Relaxed structures: Pmc21 AlGaN2(010) [wurtzite (10-10)] on R-3c Al2O3(01-12)

3 cells of AlGaN2(010) on 2 of Al2O3(01-12), with [001] along [01-1-1]; the film is strained by +0.8% and +0.5% in the plane and −0.4% along its normal. The learned potential PET-MAD placed the film on the substrate, for up to three pairs of terminations. DFT then relaxed up to 6 Å on each side of the interface, with the rest of the substrate held and the rest of the film rigid, and the same atoms of each slab alone.

The strained slab of Pmc21 AlGaN2(010) [wurtzite (10-10)] alone (24 Al, 24 Ga and 48 N atoms), relaxed in r2SCAN+rVV10:
96
Lattice="0 5.1145 0 -9.4981 0 0 0 0 33.6" pbc="T T F"
N -8.811 1.601 6.964
N -5.645 1.601 6.964
N -2.479 1.601 6.964
Ga -8.811 3.4 7.155
Ga -5.645 3.4 7.155
Ga -2.479 3.4 7.155
Al -7.228 1.022 7.699
Al -4.062 1.022 7.699
Al -0.896 1.022 7.699
N -7.228 4.236 7.801
N -4.062 4.236 7.801
N -0.896 4.236 7.801
N -7.228 1.657 9.55
N -4.062 1.656 9.551
N -0.895 1.657 9.55
Al -7.228 3.547 9.619
Al -4.062 3.547 9.619
Al -0.896 3.547 9.619
N -8.811 4.152 10.439
N -5.645 4.153 10.44
N -2.479 4.153 10.44
Ga -8.811 1.013 10.458
Ga -5.645 1.013 10.458
Ga -2.478 1.013 10.458
N -8.81 1.589 12.331
N -5.644 1.589 12.331
N -2.478 1.589 12.331
Ga -8.81 3.558 12.299
Ga -5.644 3.558 12.299
Ga -2.478 3.558 12.299
Al -7.227 1.003 13.193
Al -4.061 1.003 13.193
Al -0.895 1.003 13.193
N -7.227 4.222 13.226
N -4.061 4.222 13.226
N -0.895 4.222 13.226
N -7.227 1.665 14.958
N -4.061 1.665 14.958
N -0.895 1.665 14.958
Al -7.227 3.561 14.992
Al -4.061 3.561 14.992
Al -0.895 3.561 14.992
Ga -8.81 1.001 15.886
Ga -5.644 1.001 15.886
Ga -2.478 1.001 15.886
N -8.81 4.146 15.854
N -5.644 4.146 15.854
N -2.478 4.146 15.854
N -8.81 1.589 17.747
N -5.644 1.589 17.747
N -2.478 1.589 17.747
Ga -8.81 3.558 17.715
Ga -5.644 3.558 17.715
Ga -2.478 3.558 17.715
Al -7.227 1.003 18.609
Al -4.061 1.003 18.609
Al -0.895 1.003 18.609
N -7.227 4.222 18.642
N -4.061 4.222 18.642
N -0.895 4.222 18.642
N -7.227 1.665 20.374
N -4.061 1.665 20.374
N -0.895 1.665 20.374
Al -7.227 3.561 20.408
Al -4.061 3.561 20.408
Al -0.895 3.561 20.408
Ga -8.81 1.001 21.302
Ga -5.644 1.001 21.302
Ga -2.478 1.001 21.302
N -8.81 4.146 21.27
N -5.644 4.146 21.27
N -2.478 4.146 21.27
Ga -8.81 3.574 23.139
Ga -5.644 3.574 23.139
Ga -2.478 3.574 23.139
N -8.81 1.598 23.162
N -5.644 1.598 23.162
N -2.478 1.598 23.162
Al -7.227 0.99 23.974
Al -4.061 0.99 23.974
Al -0.895 0.99 23.974
N -7.227 4.215 24.053
N -4.061 4.215 24.053
N -0.895 4.215 24.053
N -7.226 1.675 25.796
N -4.06 1.675 25.796
N -0.894 1.675 25.796
Al -7.227 3.573 25.895
Al -4.061 3.573 25.895
Al -0.895 3.573 25.895
Ga -8.81 0.833 26.433
Ga -5.644 0.833 26.433
Ga -2.478 0.833 26.433
N -8.81 4.149 26.638
N -5.644 4.149 26.638
N -2.478 4.149 26.638
